Relaxed structures: Ga4GeSb2Te

In Ga4GeSb2Te, one Sb atom in 10 was replaced by P, Sn or Bi. All runs used one cell of 40 atoms, in which the atoms and the lattice relaxed.

Ga4GeSb2Te (I-42m), relaxed in r2SCAN+rVV10 (our DFT code):
{"group": "I-42m", "cell": {"a": 6.02, "c": 12.05}, "sites": [["Ga", "8i", 0.2279, 0.2279, 0.8777], ["Ge", "2a", 0, 0, 0], ["Sb", "4d", 0, 0.5, 0.25], ["Te", "2b", 0, 0, 0.5]]}

Ga4GeSb2Te (I-42m), relaxed in r2SCANh (VASP):
{"group": "I-42m", "cell": {"a": 6.024, "c": 12.084}, "sites": [["Ga", "8i", 0.228, 0.228, 0.8776], ["Ge", "2a", 0, 0, 0], ["Sb", "4d", 0, 0.5, 0.25], ["Te", "2b", 0, 0, 0.5]]}

P substituting for Sb in Ga4GeSb2Te (I-42m), 1 in 10, relaxed in r2SCAN (our DFT code):
{"group": "I-4", "cell": {"a": 13.44, "c": 12.036}, "sites": [["Ga", "8g", 0.0324, 0.8571, 0.8835], ["Ga", "8g", 0.0436, 0.3633, 0.1264], ["Ga", "8g", 0.0558, 0.335, 0.6314], ["Ga", "8g", 0.0625, 0.8538, 0.3717], ["Ga", "8g", 0.2381, 0.2476, 0.8713], ["Ge", "2c", 0, 0.5, 0.25], ["Ge", "8g", 0.0994, 0.1965, 0.7545], ["P", "2a", 0, 0, 0], ["Sb", "2b", 0, 0, 0.5], ["Sb", "8g", 0.098, 0.6993, 0.5004], ["Sb", "8g", 0.1014, 0.7027, 0.9984], ["Te", "2d", 0, 0.5, 0.75], ["Te", "8g", 0.0985, 0.1978, 0.2455]]}

P substituting for Sb in Ga4GeSb2Te (I-42m), 1 in 10, relaxed in PBEsol (our DFT code):
{"group": "I-4", "cell": {"a": 13.389, "c": 11.996}, "sites": [["Ga", "8g", 0.0329, 0.8574, 0.8836], ["Ga", "8g", 0.0435, 0.3627, 0.1264], ["Ga", "8g", 0.0558, 0.3354, 0.6317], ["Ga", "8g", 0.0622, 0.8536, 0.3716], ["Ga", "8g", 0.2387, 0.2481, 0.8709], ["Ge", "2c", 0, 0.5, 0.25], ["Ge", "8g", 0.0993, 0.1964, 0.7547], ["P", "2a", 0, 0, 0], ["Sb", "2b", 0, 0, 0.5], ["Sb", "8g", 0.0979, 0.6992, 0.5004], ["Sb", "8g", 0.1017, 0.7029, 0.9983], ["Te", "2d", 0, 0.5, 0.75], ["Te", "8g", 0.0985, 0.1976, 0.2453]]}

P substituting for Sb in Ga4GeSb2Te (I-42m), 1 in 10, relaxed in r2SCAN+rVV10 (our DFT code):
{"group": "I-4", "cell": {"a": 13.379, "c": 11.981}, "sites": [["Ga", "8g", 0.0325, 0.8572, 0.8835], ["Ga", "8g", 0.0436, 0.3631, 0.1264], ["Ga", "8g", 0.0558, 0.3351, 0.6317], ["Ga", "8g", 0.0625, 0.8537, 0.3716], ["Ga", "8g", 0.2384, 0.2478, 0.871], ["Ge", "2c", 0, 0.5, 0.25], ["Ge", "8g", 0.0994, 0.1965, 0.7546], ["P", "2a", 0, 0, 0], ["Sb", "2b", 0, 0, 0.5], ["Sb", "8g", 0.0979, 0.6993, 0.5005], ["Sb", "8g", 0.1016, 0.7028, 0.9984], ["Te", "2d", 0, 0.5, 0.75], ["Te", "8g", 0.0985, 0.1977, 0.2454]]}

P substituting for Sb in Ga4GeSb2Te (I-42m), 1 in 10, relaxed in HSE06 (our DFT code):
{"group": "I-4", "cell": {"a": 13.457, "c": 12.07}, "sites": [["Ga", "8g", 0.0329, 0.8571, 0.8834], ["Ga", "8g", 0.0438, 0.3628, 0.1263], ["Ga", "8g", 0.0557, 0.3355, 0.6312], ["Ga", "8g", 0.0622, 0.8536, 0.3718], ["Ga", "8g", 0.2386, 0.2478, 0.8713], ["Ge", "2c", 0, 0.5, 0.25], ["Ge", "8g", 0.0994, 0.1966, 0.7544], ["P", "2a", 0, 0, 0], ["Sb", "2b", 0, 0, 0.5], ["Sb", "8g", 0.098, 0.6993, 0.5005], ["Sb", "8g", 0.1014, 0.7028, 0.9985], ["Te", "2d", 0, 0.5, 0.75], ["Te", "8g", 0.0985, 0.1978, 0.2456]]}

P substituting for Sb in Ga4GeSb2Te (I-42m), 1 in 10, relaxed in r2SCANh (VASP):
{"group": "I-4", "cell": {"a": 13.387, "c": 12.013}, "sites": [["Ga", "8g", 0.0327, 0.8571, 0.8834], ["Ga", "8g", 0.0437, 0.3631, 0.1263], ["Ga", "8g", 0.0557, 0.3352, 0.6314], ["Ga", "8g", 0.0624, 0.8537, 0.3716], ["Ga", "8g", 0.2383, 0.2477, 0.8712], ["Ge", "2c", 0, 0.5, 0.25], ["Ge", "8g", 0.0993, 0.1965, 0.7545], ["P", "2a", 0, 0, 0], ["Sb", "2b", 0, 0, 0.5], ["Sb", "8g", 0.098, 0.6994, 0.5004], ["Sb", "8g", 0.1015, 0.7027, 0.9985], ["Te", "2d", 0, 0.5, 0.75], ["Te", "8g", 0.0985, 0.1979, 0.2455]]}

Sn substituting for Sb in Ga4GeSb2Te (I-42m), 1 in 10, relaxed in r2SCAN (our DFT code):
{"group": "I-4", "cell": {"a": 13.526, "c": 12.093}, "sites": [["Ga", "8g", 0.0361, 0.8483, 0.8736], ["Ga", "8g", 0.0458, 0.3627, 0.1281], ["Ga", "8g", 0.0539, 0.3369, 0.6266], ["Ga", "8g", 0.0636, 0.8546, 0.3718], ["Ga", "8g", 0.2367, 0.244, 0.8724], ["Ge", "2c", 0, 0.5, 0.25], ["Ge", "8g", 0.099, 0.2009, 0.75], ["Sb", "2b", 0, 0, 0.5], ["Sb", "8g", 0.0989, 0.7001, 0.999], ["Sb", "8g", 0.1011, 0.7003, 0.4999], ["Sn", "2a", 0, 0, 0], ["Te", "2d", 0, 0.5, 0.75], ["Te", "8g", 0.1005, 0.1999, 0.2508]]}

Sn substituting for Sb in Ga4GeSb2Te (I-42m), 1 in 10, relaxed in PBEsol (our DFT code):
{"group": "I-4", "cell": {"a": 13.474, "c": 12.052}, "sites": [["Ga", "8g", 0.0368, 0.8486, 0.8734], ["Ga", "8g", 0.046, 0.3621, 0.1283], ["Ga", "8g", 0.0536, 0.3374, 0.6267], ["Ga", "8g", 0.0631, 0.8545, 0.3716], ["Ga", "8g", 0.2372, 0.2439, 0.8724], ["Ge", "2c", 0, 0.5, 0.25], ["Ge", "8g", 0.0988, 0.2009, 0.75], ["Sb", "2b", 0, 0, 0.5], ["Sb", "8g", 0.0987, 0.7001, 0.9988], ["Sb", "8g", 0.1012, 0.7004, 0.4999], ["Sn", "2a", 0, 0, 0], ["Te", "2d", 0, 0.5, 0.75], ["Te", "8g", 0.1006, 0.1999, 0.2509]]}

Sn substituting for Sb in Ga4GeSb2Te (I-42m), 1 in 10, relaxed in r2SCAN+rVV10 (our DFT code):
{"group": "I-4", "cell": {"a": 13.462, "c": 12.037}, "sites": [["Ga", "8g", 0.0362, 0.8483, 0.8735], ["Ga", "8g", 0.0458, 0.3625, 0.1283], ["Ga", "8g", 0.0537, 0.3371, 0.6267], ["Ga", "8g", 0.0634, 0.8546, 0.3716], ["Ga", "8g", 0.2369, 0.244, 0.8724], ["Ge", "2c", 0, 0.5, 0.25], ["Ge", "8g", 0.099, 0.2009, 0.7499], ["Sb", "2b", 0, 0, 0.5], ["Sb", "8g", 0.0988, 0.7001, 0.9989], ["Sb", "8g", 0.1011, 0.7004, 0.4998], ["Sn", "2a", 0, 0, 0], ["Te", "2d", 0, 0.5, 0.75], ["Te", "8g", 0.1006, 0.1999, 0.2508]]}

Bi substituting for Sb in Ga4GeSb2Te (I-42m), 1 in 10, relaxed in r2SCAN (our DFT code):
{"group": "I-4", "cell": {"a": 13.546, "c": 12.128}, "sites": [["Bi", "2a", 0, 0, 0], ["Ga", "8g", 0.0375, 0.8423, 0.8694], ["Ga", "8g", 0.0461, 0.3634, 0.1279], ["Ga", "8g", 0.0541, 0.337, 0.6266], ["Ga", "8g", 0.0634, 0.8546, 0.3727], ["Ga", "8g", 0.2364, 0.2449, 0.8728], ["Ge", "2c", 0, 0.5, 0.25], ["Ge", "8g", 0.1005, 0.2008, 0.7488], ["Sb", "2b", 0, 0, 0.5], ["Sb", "8g", 0.0995, 0.6993, 0.0004], ["Sb", "8g", 0.1006, 0.7002, 0.5], ["Te", "2d", 0, 0.5, 0.75], ["Te", "8g", 0.1004, 0.2006, 0.2511]]}

Bi substituting for Sb in Ga4GeSb2Te (I-42m), 1 in 10, relaxed in PBEsol (our DFT code):
{"group": "I-4", "cell": {"a": 13.507, "c": 12.12}, "sites": [["Bi", "2a", 0, 0, 0], ["Ga", "8g", 0.0383, 0.8426, 0.8689], ["Ga", "8g", 0.0463, 0.3628, 0.1282], ["Ga", "8g", 0.0539, 0.3377, 0.6268], ["Ga", "8g", 0.063, 0.8544, 0.3725], ["Ga", "8g", 0.2368, 0.245, 0.8727], ["Ge", "2c", 0, 0.5, 0.25], ["Ge", "8g", 0.1004, 0.2009, 0.7487], ["Sb", "2b", 0, 0, 0.5], ["Sb", "8g", 0.0994, 0.6994, 0.0004], ["Sb", "8g", 0.1006, 0.7001, 0.4999], ["Te", "2d", 0, 0.5, 0.75], ["Te", "8g", 0.1005, 0.2007, 0.2514]]}

Bi substituting for Sb in Ga4GeSb2Te (I-42m), 1 in 10, relaxed in r2SCAN+rVV10 (our DFT code):
{"group": "I-4", "cell": {"a": 13.481, "c": 12.073}, "sites": [["Bi", "2a", 0, 0, 0], ["Ga", "8g", 0.0376, 0.8423, 0.8693], ["Ga", "8g", 0.0461, 0.3633, 0.128], ["Ga", "8g", 0.0541, 0.3371, 0.6267], ["Ga", "8g", 0.0632, 0.8545, 0.3725], ["Ga", "8g", 0.2366, 0.2449, 0.8727], ["Ge", "2c", 0, 0.5, 0.25], ["Ge", "8g", 0.1006, 0.2008, 0.7487], ["Sb", "2b", 0, 0, 0.5], ["Sb", "8g", 0.0995, 0.6993, 0.0004], ["Sb", "8g", 0.1006, 0.7002, 0.5], ["Te", "2d", 0, 0.5, 0.75], ["Te", "8g", 0.1004, 0.2006, 0.2511]]}

Bi substituting for Sb in Ga4GeSb2Te (I-42m), 1 in 10, relaxed in HSE06 (our DFT code):
{"group": "I-4", "cell": {"a": 13.563, "c": 12.16}, "sites": [["Bi", "2a", 0, 0, 0], ["Ga", "8g", 0.0382, 0.8427, 0.8695], ["Ga", "8g", 0.0462, 0.3629, 0.1279], ["Ga", "8g", 0.0539, 0.3375, 0.6265], ["Ga", "8g", 0.0631, 0.8544, 0.3728], ["Ga", "8g", 0.2366, 0.245, 0.8729], ["Ge", "2c", 0, 0.5, 0.25], ["Ge", "8g", 0.1002, 0.2008, 0.7488], ["Sb", "2b", 0, 0, 0.5], ["Sb", "8g", 0.0995, 0.6994, 0.0003], ["Sb", "8g", 0.1006, 0.7001, 0.4999], ["Te", "2d", 0, 0.5, 0.75], ["Te", "8g", 0.1004, 0.2007, 0.2513]]}

Bi substituting for Sb in Ga4GeSb2Te (I-42m), 1 in 10, relaxed in r2SCANh (VASP):
{"group": "I-4", "cell": {"a": 13.49, "c": 12.106}, "sites": [["Bi", "2a", 0, 0, 0], ["Ga", "8g", 0.0377, 0.8425, 0.8694], ["Ga", "8g", 0.0462, 0.3634, 0.1277], ["Ga", "8g", 0.0541, 0.3371, 0.6269], ["Ga", "8g", 0.0632, 0.8544, 0.3727], ["Ga", "8g", 0.2367, 0.2449, 0.8727], ["Ge", "2c", 0, 0.5, 0.25], ["Ge", "8g", 0.1005, 0.2007, 0.7489], ["Sb", "2b", 0, 0, 0.5], ["Sb", "8g", 0.0995, 0.6992, 0.0003], ["Sb", "8g", 0.1005, 0.7003, 0.5001], ["Te", "2d", 0, 0.5, 0.75], ["Te", "8g", 0.1004, 0.2007, 0.251]]}
